Relaxed surfaces of CaAu2Cd5 (Immm)

Miller indices refer to the conventional cell with roughly a = 4.0 Å, b = 8.6 Å, c = 10.6 Å. A slab's termination, or an adsorbate's site, needn't be the most stable one. Unless it was free, the lattice is the bulk crystal's, which may come from another functional.

A (103) slab (8 Au, 4 Ca and 20 Cd atoms), relaxed in r2SCAN:
32
Lattice="8.7023 0 0 -4.3511 7.8642 0 0 0 23.8732" pbc="T T F"
Au 4.351 0.45 7.719
Cd 2.68 2.787 7.84
Cd 6.022 2.787 7.84
Cd 4.351 5.319 7.767
Cd -2.725 7.753 7.982
Cd 2.725 7.753 7.982
Ca 0 5.295 8.165
Au 0 2.286 8.4
Au 4.351 3.534 10.133
Cd -2.651 5.868 10.432
Cd 2.651 5.868 10.432
Cd 0 0.475 10.576
Ca 4.351 0.49 10.687
Cd 1.672 2.952 10.777
Cd 7.03 2.952 10.777
Au 0 5.339 11.142
Au 4.351 6.498 12.731
Cd 1.672 1.022 13.096
Cd 7.03 1.022 13.096
Ca 4.351 3.483 13.186
Cd 0 3.498 13.297
Cd -1.7 5.969 13.441
Cd 1.7 5.969 13.441
Au 4.351 0.44 13.74
Au 0 1.688 15.474
Ca 4.351 6.543 15.708
Cd -1.626 4.084 15.891
Cd 1.626 4.084 15.891
Cd 2.68 1.186 16.033
Cd 6.022 1.186 16.033
Cd 0 6.518 16.106
Au 4.351 3.524 16.154

A (121) slab (8 Au, 4 Ca and 20 Cd atoms), relaxed in r2SCAN:
32
Lattice="7.16 0 0 -0.1893 8.9856 0 0 0 24.8581" pbc="T T F"
Cd 6.08 3.148 7.799
Cd 3.35 4.23 7.823
Au 5.564 5.983 7.753
Cd 3.153 7.367 7.977
Cd 3.766 1.276 8.246
Ca -0.084 8.739 8.442
Cd 0.891 5.467 8.777
Au 1.319 2.577 8.959
Au 4.656 8.643 10.278
Cd 5.122 5.733 10.489
Cd 2.427 6.901 10.933
Cd 2.265 0.901 10.982
Ca 6.168 2.35 11.114
Cd 2.863 3.901 11.061
Au 0.319 5.1 11.743
Cd 6.943 8.004 11.759
Au 3.75 2.225 13.115
Cd 4.096 8.306 13.1
Ca 5.061 4.975 13.744
Cd 1.206 3.424 13.797
Cd 1.641 0.424 13.925
Cd 1.803 6.424 13.876
Cd 6.106 1.592 14.369
Au 6.383 7.667 14.58
Au 2.75 4.747 15.899
Cd 3.178 1.858 16.081
Ca 3.964 7.572 16.416
Cd 0.303 6.049 16.612
Cd 0.726 8.944 16.881
Cd 0.718 3.095 17.035
Au 5.664 1.341 17.106
Cd 5.148 4.177 17.059

A (110) slab (12 Au, 6 Ca and 30 Cd atoms), relaxed in r2SCAN:
48
Lattice="7.16 0 0 1.6823 14.2208 0 0 0 25.5626" pbc="T T F"
Ca 1.784 14.184 7.84
Cd 3.902 1.361 8.285
Cd 7.013 10.477 8.405
Cd 6.111 3.278 8.512
Cd 4.879 8.52 8.548
Cd 4.203 11.485 8.653
Cd 3.345 4.19 8.939
Au 6.515 13.163 9.168
Au 1.353 2.189 9.291
Au 2.266 9.45 9.253
Au 5.523 5.958 9.391
Cd 2.935 6.891 10.154
Cd 0.782 4.87 10.275
Cd 1.677 12.023 10.304
Cd 4 13.988 10.349
Ca 7.105 8.177 11.008
Ca 6.206 1.035 11.204
Cd 5.995 11.68 11.611
Cd 2.882 2.498 11.745
Cd 3.775 9.656 11.653
Cd 5.152 4.453 11.784
Au 4.593 7.208 12.697
Au 8.279 10.491 12.715
Au 3.791 0.098 12.848
Cd 2.455 5.295 12.781
Cd 3.296 12.405 12.781
Au 7.477 3.381 12.866
Cd 6.918 6.136 13.779
Cd 2.028 8.091 13.817
Cd 1.135 0.933 13.91
Cd 7.757 13.13 13.951
Ca 5.864 9.554 14.359
Ca 4.964 2.412 14.555
Cd 2.592 10.822 15.214
Cd 4.128 5.719 15.288
Cd 4.916 12.787 15.259
Cd 1.975 3.698 15.409
Au 6.547 4.631 16.171
Au 2.644 1.139 16.309
Au 3.557 8.4 16.272
Au 7.237 11.647 16.395
Cd 1.565 6.399 16.624
Cd 2.389 13.324 16.91
Cd 7.191 2.069 17.015
Cd 5.958 7.311 17.051
Cd 5.057 0.112 17.157
Cd 8.167 9.228 17.277
Ca 4.809 10.626 17.722

A (112) slab (16 Au, 8 Ca and 40 Cd atoms), relaxed in r2SCAN:
64
Lattice="8.9876 0 0 4.3638 13.5529 0 0 0 26.8611" pbc="T T F"
Cd 3.521 2.945 7.53
Cd 6.478 2.872 7.477
Cd 9.52 3.22 7.539
Cd 8.048 0.696 8.556
Au 1.959 1.115 8.894
Cd 5.738 7.347 8.949
Cd 7.873 5.061 9.12
Ca 2.239 6.07 9.136
Au 8.572 7.686 9.105
Au 5.011 4.714 9.15
Cd 5.479 12.096 9.182
Ca 8.97 13.187 9.157
Au 11.678 11.711 9.281
Cd 7.038 9.833 10.004
Cd 3.995 9.303 10.239
Cd 9.987 9.801 10.23
Cd 6.32 2.467 10.552
Cd 9.299 2.73 10.581
Cd 3.299 3.059 10.657
Au 11.313 7.578 11.721
Cd 1.731 0.383 11.755
Cd 8.415 7.079 11.814
Au 4.62 0.799 11.921
Ca 4.958 5.982 11.988
Au 5.39 11.26 11.98
Ca 11.671 12.849 12.018
Au 7.654 4.453 12.11
Cd 8.265 11.686 12.141
Cd 1.588 4.909 12.301
Cd 6.659 8.965 13.18
Cd 9.663 9.358 13.256
Cd 3.647 9.614 13.348
Cd 8.968 2.199 13.513
Cd 2.952 2.455 13.605
Cd 5.957 2.848 13.681
Cd 11.028 6.904 14.56
Cd 4.35 0.127 14.72
Au 4.961 7.36 14.752
Ca 5.308 12.517 14.843
Au 7.225 0.553 14.881
Ca 7.657 5.831 14.873
Au 7.995 11.014 14.94
Cd 4.201 4.734 15.047
Au 10.29 4.235 15.14
Cd 10.884 11.43 15.106
Cd 9.316 8.754 16.204
Cd 3.316 9.083 16.28
Cd 6.295 9.346 16.309
Cd 2.628 2.012 16.631
Cd 8.621 2.51 16.623
Cd 5.577 1.98 16.857
Au 0.938 0.102 17.581
Ca 10.376 5.743 17.726
Cd 4.742 6.752 17.741
Au 7.604 7.099 17.711
Ca 8.009 12.179 17.704
Cd 11.5 13.27 17.679
Au 4.043 4.127 17.757
Cd 6.877 4.466 17.912
Au 10.656 10.698 17.967
Cd 4.567 11.117 18.305
Cd 3.096 8.593 19.322
Cd 9.094 8.868 19.332
Cd 6.137 8.941 19.385
